Relaxed crystal structures

VRh2Pd2 (Cmcm), relaxed in r2SCAN:
{"group": "Cmcm", "cell": {"a": 3.825, "b": 19.21, "c": 3.807}, "sites": [["V", "4c", 0, 0.3426, 0.25], ["Rh", "4c", 0, 0.1501, 0.25], ["Rh", "4c", 0, 0.7498, 0.25], ["Pd", "4c", 0, 0.5554, 0.25], ["Pd", "4c", 0, 0.947, 0.25]]}
